Relaxed structures: Fm-3m VH2(110) on Pnma Sr3GeO(100)

6 cells of VH2(110) on 1 of Sr3GeO(100), with [1-1-1] along [001]; the film is strained by −1.6% and −1.7% in the plane and +1.0% along its normal. The learned potential PET-MAD placed the film on the substrate, for up to three pairs of terminations. DFT then relaxed up to 6 Å on each side of the interface, with the rest of the substrate held and the rest of the film rigid, and the same atoms of each slab alone.

The interface (14 Ge, 84 H, 14 O, 42 Sr and 42 V atoms), relaxed in r2SCAN+rVV10:
196
Lattice="7.1282 0 0 0 10.0686 0 0 0 48" pbc="T T F"
Sr 1.279 0.061 6.846
Sr 1.278 4.978 6.844
Sr 3.939 2.519 7.921
O 3.374 0.057 8.142
O 3.373 4.974 8.138
Sr 3.493 7.553 8.174
Ge 0.22 7.553 8.264
Ge 0.11 2.516 8.371
Sr 5.58 5.208 9.595
Sr 5.577 9.895 9.596
Sr 2.047 0.258 10.208
Sr 2.046 4.777 10.206
Ge 3.642 7.553 11.558
O 7.118 0.014 11.696
Sr 6.74 2.518 11.687
O 7.119 5.019 11.695
Sr 0.336 7.552 11.669
Ge 3.582 2.519 11.87
Sr 5.174 5.329 13.292
Sr 5.174 9.774 13.292
Sr 1.61 0.295 13.634
Sr 1.61 4.74 13.634
Ge 7.101 7.551 15.125
O 3.564 0 15.242
Sr 3.969 2.517 15.197
O 3.564 5.034 15.242
Sr 3.159 7.551 15.287
Ge 0.027 2.517 15.359
Sr 5.518 5.329 16.85
Sr 5.518 9.774 16.85
Sr 1.954 0.295 17.192
Sr 1.954 4.74 17.192
Ge 3.591 7.551 18.683
O 0 0 18.8
Sr 6.723 2.517 18.756
O 0 5.034 18.8
Sr 0.405 7.551 18.846
Ge 3.537 2.517 18.918
Sr 5.174 5.329 20.409
Sr 5.174 9.774 20.409
Sr 1.61 0.295 20.751
Sr 1.61 4.74 20.751
Ge 7.101 7.551 22.242
Sr 3.969 2.517 22.314
O 3.564 0 22.359
O 3.564 5.034 22.359
Sr 3.159 7.551 22.404
Ge 0.027 2.517 22.476
Sr 5.518 5.329 23.967
Sr 5.518 9.774 23.967
Sr 1.954 0.295 24.309
Sr 1.954 4.74 24.309
Ge 3.576 7.547 25.791
O 7.111 5.055 25.913
Sr 0.365 7.553 25.944
O 7.11 10.057 25.916
Sr 6.854 2.517 25.994
Ge 3.524 2.512 26.069
Sr 5.072 5.23 27.373
Sr 5.07 9.857 27.373
Sr 1.666 0.109 28.001
Sr 1.669 4.91 27.995
Ge 0.061 7.583 29.139
Ge 0.054 2.548 29.274
Sr 3.48 2.5 29.745
O 3.579 4.999 29.722
O 3.575 9.996 29.746
Sr 3.268 7.522 29.782
Sr 6.011 5.075 30.399
Sr 6.013 10.02 30.401
H 1.077 4.804 31.74
H 1.094 9.833 31.745
H 2.408 3.218 31.808
H 2.402 8.271 31.84
H 7.09 1.391 31.958
H 3.721 1.625 31.958
V 0.598 3.06 31.994
H 5.921 3.348 31.983
V 2.939 4.965 31.99
H 7.064 6.457 31.989
H 3.688 6.652 31.971
V 0.622 8.101 32.048
H 5.938 8.356 32.01
V 2.965 10.014 31.982
H 4.72 5.075 32.249
H 4.741 0.047 32.254
V 5.461 1.758 32.606
V 5.415 6.794 32.627
V 2.836 2.391 33.42
V 2.817 7.431 33.436
V 0.608 0.55 33.486
H 2.372 0.654 33.496
H 1.09 2.281 33.51
H 7.121 3.916 33.492
H 3.459 4.093 33.476
V 0.604 5.576 33.491
H 2.367 5.684 33.504
H 1.078 7.302 33.545
H 7.122 8.96 33.511
H 3.459 9.133 33.476
V 5.284 4.011 33.588
V 5.281 9.046 33.597
H 6 0.573 33.732
H 5.997 5.605 33.73
H 4.52 2.458 33.83
H 4.499 7.506 33.855
H 0.003 1.415 35.045
H 3.452 1.51 35.027
V 0.547 3.131 35.039
H 2.339 3.121 35.025
H 1.107 4.827 35.048
H 0.001 6.449 35.048
H 3.446 6.536 35.034
H 2.34 8.164 35.035
H 1.109 9.866 35.048
V 5.298 1.486 35.099
H 5.89 3.186 35.087
V 2.887 4.831 35.06
H 4.668 4.818 35.089
V 5.298 6.516 35.1
V 0.549 8.168 35.052
H 5.891 8.217 35.092
V 2.889 9.874 35.059
H 4.669 9.857 35.092
V 0.537 0.628 36.563
H 2.326 0.616 36.563
H 5.875 0.64 36.563
H 1.123 2.319 36.563
V 2.913 2.307 36.563
H 4.702 2.294 36.563
H 3.499 3.997 36.563
V 5.289 3.985 36.563
H 7.078 3.973 36.563
V 0.537 5.663 36.563
H 2.326 5.651 36.563
H 5.875 5.675 36.563
V 2.913 7.341 36.563
H 4.702 7.329 36.563
H 1.123 7.353 36.563
H 3.499 9.031 36.563
V 5.289 9.019 36.563
H 7.078 9.007 36.563
V 5.287 1.467 38.029
V 0.535 3.146 38.029
V 2.911 4.824 38.029
V 5.287 6.502 38.029
V 0.535 8.18 38.029
V 2.911 9.858 38.029
H 7.086 1.44 38.054
H 3.488 1.491 38.055
H 2.334 3.118 38.054
H 5.864 3.169 38.055
H 1.112 4.847 38.055
H 4.71 4.796 38.054
H 3.488 6.525 38.055
H 7.086 6.474 38.054
H 2.334 8.152 38.054
H 5.864 8.203 38.055
H 4.71 9.83 38.054
H 1.112 9.881 38.055
H 5.916 0.584 39.461
H 2.287 0.671 39.462
H 1.164 2.262 39.461
H 4.663 2.349 39.462
H 3.54 3.94 39.461
H 7.039 4.027 39.462
H 5.916 5.618 39.461
H 2.287 5.705 39.462
H 1.164 7.296 39.461
H 4.663 7.383 39.462
H 3.54 8.974 39.461
H 7.039 9.062 39.462
V 0.537 0.628 39.598
V 2.913 2.306 39.598
V 5.289 3.984 39.598
V 0.537 5.662 39.598
V 2.913 7.34 39.598
V 5.289 9.018 39.598
V 5.287 1.462 40.74
V 0.535 3.14 40.74
V 2.911 4.818 40.74
V 5.287 6.496 40.74
V 0.535 8.174 40.74
V 2.911 9.852 40.74
H 3.511 1.457 41.127
H 7.066 1.467 41.125
H 2.314 3.145 41.125
H 5.887 3.135 41.127
H 1.135 4.813 41.127
H 4.69 4.823 41.125
H 3.511 6.491 41.127
H 7.066 6.501 41.125
H 2.314 8.18 41.125
H 5.887 8.169 41.127
H 1.135 9.847 41.127
H 4.69 9.858 41.125

The strained slab of Fm-3m VH2(110) alone (84 H and 42 V atoms), relaxed in r2SCAN+rVV10:
126
Lattice="7.1282 0 0 0 10.0686 0 0 0 22.4" pbc="T T F"
H 3.181 1.29 6.574
H 6.739 1.294 6.551
H 1.987 2.973 6.551
H 5.556 2.969 6.574
H 0.804 4.647 6.574
H 4.363 4.651 6.551
H 3.181 6.325 6.574
H 6.739 6.329 6.551
H 1.987 8.007 6.551
H 5.556 8.003 6.574
H 0.804 9.681 6.574
H 4.363 9.685 6.551
V 4.963 1.291 6.966
V 0.211 2.97 6.966
V 2.587 4.648 6.966
V 4.963 6.326 6.966
V 0.211 8.004 6.966
V 2.587 9.682 6.966
V 0.23 0.484 8.134
V 2.606 2.162 8.134
V 4.982 3.84 8.134
V 0.23 5.518 8.134
V 2.606 7.196 8.134
V 4.982 8.874 8.134
H 1.994 0.502 8.279
H 5.595 0.453 8.291
H 0.843 2.132 8.291
H 4.37 2.18 8.279
H 3.219 3.81 8.291
H 6.746 3.858 8.279
H 1.994 5.536 8.279
H 5.595 5.488 8.291
H 0.843 7.166 8.291
H 4.37 7.214 8.279
H 3.219 8.844 8.291
H 6.746 8.892 8.279
V 4.979 1.322 9.731
H 6.79 1.288 9.699
H 3.171 1.359 9.698
V 0.227 3 9.731
H 2.038 2.966 9.699
H 5.547 3.037 9.698
H 4.414 4.644 9.699
H 0.795 4.715 9.698
V 2.603 4.678 9.731
H 6.79 6.322 9.699
H 3.171 6.393 9.698
V 4.979 6.357 9.731
V 0.227 8.035 9.731
H 2.038 8 9.699
H 5.547 8.072 9.698
H 0.795 9.75 9.698
V 2.603 9.713 9.731
H 4.414 9.678 9.699
V 0.221 0.479 11.222
H 2.01 0.467 11.223
H 5.559 0.491 11.223
H 4.386 2.145 11.223
H 0.807 2.169 11.223
V 2.597 2.157 11.222
H 3.183 3.847 11.223
V 4.973 3.835 11.222
H 6.762 3.823 11.223
V 0.221 5.513 11.222
H 2.01 5.501 11.223
H 5.559 5.525 11.223
H 0.807 7.203 11.223
V 2.597 7.191 11.222
H 4.386 7.179 11.223
H 3.183 8.882 11.223
V 4.973 8.87 11.222
H 6.762 8.857 11.223
H 3.172 1.341 12.714
V 4.971 1.318 12.688
H 6.77 1.29 12.714
V 0.219 2.996 12.688
H 2.018 2.969 12.714
H 5.548 3.019 12.714
H 4.394 4.647 12.714
H 0.796 4.697 12.714
V 2.595 4.674 12.688
H 6.77 6.325 12.714
H 3.172 6.376 12.714
V 4.971 6.352 12.688
V 0.219 8.03 12.688
H 2.018 8.003 12.714
H 5.548 8.054 12.714
H 0.796 9.732 12.714
V 2.595 9.709 12.688
H 4.394 9.681 12.714
H 5.6 0.434 14.12
H 1.971 0.522 14.121
H 0.848 2.112 14.12
H 4.347 2.2 14.121
H 3.224 3.791 14.12
H 6.723 3.878 14.121
H 5.6 5.469 14.12
H 1.971 5.556 14.121
H 0.848 7.147 14.12
H 4.347 7.234 14.121
H 3.224 8.825 14.12
H 6.723 8.912 14.121
V 0.221 0.478 14.258
V 2.598 2.156 14.258
V 4.973 3.834 14.258
V 0.221 5.513 14.258
V 2.598 7.191 14.258
V 4.973 8.869 14.258
V 4.971 1.312 15.4
V 0.219 2.99 15.4
V 2.595 4.668 15.4
V 4.971 6.346 15.4
V 0.219 8.025 15.4
V 2.595 9.703 15.4
H 3.195 1.308 15.787
H 6.75 1.318 15.785
H 1.998 2.996 15.785
H 5.571 2.986 15.787
H 0.819 4.664 15.787
H 4.374 4.674 15.785
H 3.195 6.342 15.787
H 6.75 6.352 15.785
H 1.998 8.03 15.785
H 5.571 8.02 15.787
H 0.819 9.698 15.787
H 4.374 9.708 15.785

The interface (14 Ge, 84 H, 14 O, 42 Sr and 42 V atoms), relaxed in r2SCAN+rVV10:
196
Lattice="7.1282 0 0 0 10.0686 0 0 0 48" pbc="T T F"
Sr 1.11 0.029 6.744
Sr 6.179 5.039 6.687
Sr 3.781 2.507 7.904
O 4.014 5.009 7.92
Sr 3.358 7.479 7.882
O 3.233 10.053 7.993
Ge 0.01 2.479 8.236
Ge 0.103 7.492 8.208
Sr 5.468 9.826 9.503
Sr 1.79 4.812 9.75
Sr 5.325 5.294 9.917
Sr 1.973 0.207 10.08
Ge 3.589 7.576 11.488
Sr 6.764 2.494 11.553
O 0.009 5.019 11.617
Sr 0.384 7.553 11.62
O 7.096 10.065 11.609
Ge 3.527 2.583 11.675
Sr 5.174 5.329 13.197
Sr 5.174 9.774 13.197
Sr 1.61 0.295 13.538
Sr 1.61 4.74 13.538
Ge 7.101 7.551 15.029
O 3.564 0 15.147
Sr 3.969 2.517 15.102
O 3.564 5.034 15.147
Sr 3.159 7.551 15.192
Ge 0.027 2.517 15.264
Sr 5.518 5.329 16.755
Sr 5.518 9.774 16.755
Sr 1.954 0.295 17.097
Sr 1.954 4.74 17.097
Ge 3.591 7.551 18.588
O 0 0 18.705
Sr 6.723 2.517 18.66
O 0 5.034 18.705
Sr 0.405 7.551 18.75
Ge 3.537 2.517 18.822
Sr 5.174 5.329 20.313
Sr 5.174 9.774 20.313
Sr 1.61 0.295 20.655
Sr 1.61 4.74 20.655
Ge 7.101 7.551 22.146
Sr 3.969 2.517 22.218
O 3.564 0 22.263
O 3.564 5.034 22.263
Sr 3.159 7.551 22.308
Ge 0.027 2.517 22.38
Sr 5.518 5.329 23.871
Sr 5.518 9.774 23.871
Sr 1.954 0.295 24.213
Sr 1.954 4.74 24.213
Ge 3.594 7.464 25.709
O 0.006 0.018 25.769
O 0.018 5.021 25.839
Sr 0.386 7.583 25.794
Sr 6.788 2.494 25.852
Ge 3.511 2.544 25.987
Sr 5.046 9.867 27.302
Sr 5.305 5.254 27.464
Sr 1.787 4.823 27.69
Sr 1.647 0.187 27.939
Ge 7.123 7.604 28.871
O 3.701 10.005 29.338
Ge 6.948 2.497 29.378
Sr 3.237 7.567 29.722
Sr 3.502 2.498 29.87
O 2.832 5.063 30.088
Sr 5.971 9.824 30.421
Sr 0.236 5.248 30.552
H 1.368 9.739 31.238
H 5.028 5.285 31.393
H 2.631 8.25 31.931
V 3.292 5.073 32.027
H 3.712 6.816 31.956
H 0.224 1.321 32.053
H 3.857 1.699 32.138
H 2.605 3.251 32.073
H 6.196 3.548 32.056
H 6.126 8.331 32.269
V 0.929 8.376 32.288
H 4.867 0.126 32.389
V 5.694 1.887 32.431
V 0.739 2.982 32.37
H 1.468 4.807 32.371
H 0.139 6.653 32.385
V 2.807 9.945 32.352
V 5.312 6.572 32.56
H 3.834 4.252 33.585
H 2.657 5.796 33.638
V 3.161 7.532 33.614
V 0.827 0.78 33.706
V 3.215 2.573 33.665
V 5.634 4.133 33.706
H 0.222 9.164 33.717
H 3.746 9.23 33.723
H 6.163 0.838 33.787
H 2.62 0.871 33.784
H 1.462 2.453 33.846
H 4.952 2.515 33.844
H 0.286 4.063 33.755
V 0.854 5.775 33.792
H 6.214 5.79 33.833
H 1.384 7.48 33.754
V 5.555 9.235 33.764
H 4.921 7.604 33.888
H 0.241 1.614 35.25
H 3.759 1.685 35.208
H 2.65 3.307 35.223
H 6.179 3.344 35.248
V 3.214 4.987 35.201
H 5.004 4.953 35.227
H 3.753 6.711 35.203
V 0.812 8.338 35.246
H 2.631 8.332 35.213
H 6.158 8.371 35.248
H 1.399 10.043 35.248
V 3.19 10.05 35.24
V 5.553 1.641 35.275
V 0.851 3.311 35.287
H 1.44 4.992 35.274
H 0.244 6.649 35.255
V 5.575 6.664 35.266
H 4.973 10.025 35.261
V 0.823 0.799 36.745
H 2.612 0.786 36.745
H 6.161 0.811 36.745
H 1.409 2.489 36.745
V 3.199 2.477 36.745
H 4.988 2.465 36.745
H 0.236 4.143 36.745
H 3.785 4.167 36.745
V 5.575 4.155 36.745
V 0.823 5.833 36.745
H 2.612 5.821 36.745
H 6.161 5.845 36.745
H 1.409 7.523 36.745
V 3.199 7.511 36.745
H 4.988 7.499 36.745
H 0.236 9.177 36.745
H 3.785 9.201 36.745
V 5.575 9.189 36.745
H 0.244 1.61 38.236
V 5.573 1.638 38.211
H 3.774 1.661 38.237
V 0.821 3.316 38.211
H 2.62 3.288 38.236
H 6.15 3.339 38.237
H 1.398 5.017 38.237
V 3.197 4.994 38.211
H 4.996 4.966 38.236
H 0.244 6.644 38.236
H 3.774 6.695 38.237
V 5.573 6.672 38.211
H 2.62 8.322 38.236
V 0.821 8.35 38.211
H 6.15 8.373 38.237
V 3.197 10.028 38.211
H 4.996 10 38.236
H 1.398 10.051 38.237
H 2.573 0.841 39.644
H 6.202 0.754 39.643
H 1.45 2.432 39.643
H 4.949 2.519 39.644
H 3.826 4.11 39.643
H 0.197 4.197 39.644
H 6.202 5.788 39.643
H 2.573 5.875 39.644
H 1.45 7.466 39.643
H 4.949 7.554 39.644
H 3.826 9.144 39.643
H 0.197 9.232 39.644
V 0.824 0.798 39.78
V 3.2 2.476 39.78
V 5.576 4.154 39.78
V 0.824 5.832 39.78
V 3.2 7.51 39.78
V 5.576 9.188 39.78
V 5.573 1.632 40.923
V 0.821 3.31 40.923
V 3.197 4.988 40.923
V 5.573 6.666 40.923
V 0.821 8.344 40.923
V 3.197 10.022 40.923
H 0.224 1.637 41.307
H 3.797 1.627 41.309
H 2.6 3.315 41.307
H 6.173 3.305 41.309
H 1.421 4.983 41.309
H 4.977 4.993 41.307
H 0.224 6.671 41.307
H 3.797 6.661 41.309
H 2.6 8.35 41.307
H 6.173 8.339 41.309
H 1.421 10.017 41.309
H 4.977 10.028 41.307
